Tetragonal SrCaLi from first principles

SrCaLi was built from SrMgZn (P4/nmm; itself a constructed crystal) by replacing Mg by Ca, then replacing Zn by Li.

Structure relaxed by r2SCAN in a DFT program. Relaxed separately: the hybrid HSE06, PBEsol and the machine-learned potential PET-MAD-S 1.6.

Computing times, on virtual CPUs of a shared Intel Xeon server
Method | k-points | One run
r2SCAN | 7×7×4 | 73 s on 1 CPU
PBEsol | 7×7×4 | 50 s on 1 CPU
r2SCAN+D3(BJ) | 7×7×4 | 40 s on 1 CPU
HSEsol | 6×6×3 | 1.7 min on 2 CPUs
HSE06 | 6×6×3 | 2.1 min on 2 CPUs
PET-MAD-S 1.6 | n/a | under 1 s on 1 CPU
One run is the wall time to compute the 6-atom cell from scratch, at fixed geometry with those k-points, plus any analysis of its bands, orbitals and charges, which differs between methods.

HSE06 tends to make a metal's bands too wide and its moments too large, so a GGA is often nearer to measurement. The density of states is a broadened average over interpolated bands, and can be 20% or more from the value at the Fermi level itself.

Formation energy (eV/atom): r2SCAN gives 0.034, HSE06 gives 0.039, PBEsol gives 0.046, PET-MAD-S 1.6 gives 0.047
Volume per atom (Å³): r2SCAN gives 41.54, HSE06 gives 42.08, PBEsol gives 39.26, PET-MAD-S 1.6 gives 40.52
Density of states at E_F (states/eV per atom): r2SCAN gives 0.97, HSE06 gives 0.87, PBEsol gives 1.04
Highest phonon at Γ (cm⁻¹): r2SCAN gives 244, HSE06 gives 242, PBEsol gives 246, PET-MAD-S 1.6 gives 247

It has no band gap in r2SCAN. It has none in HSEsol or HSE06 either.

At 0 K, r2SCAN finds no imaginary vibration at the zone centre, though PET-MAD-S 1.6 finds almost no stiffness against one strain. In r2SCAN it is unstable against its elements.

The crystal is tetragonal (P4/nmm). Its primitive cell in fractional coordinates:
a, b, c = 5.153, 5.153, 9.386 Å; α, β, γ = 90°, 90°, 90°
Ca 0 0 0
Ca 0.5 0.5 0
Li 0.5 0 0.7503
Li 0 0.5 0.2497
Sr 0.5 0 0.3551
Sr 0 0.5 0.6449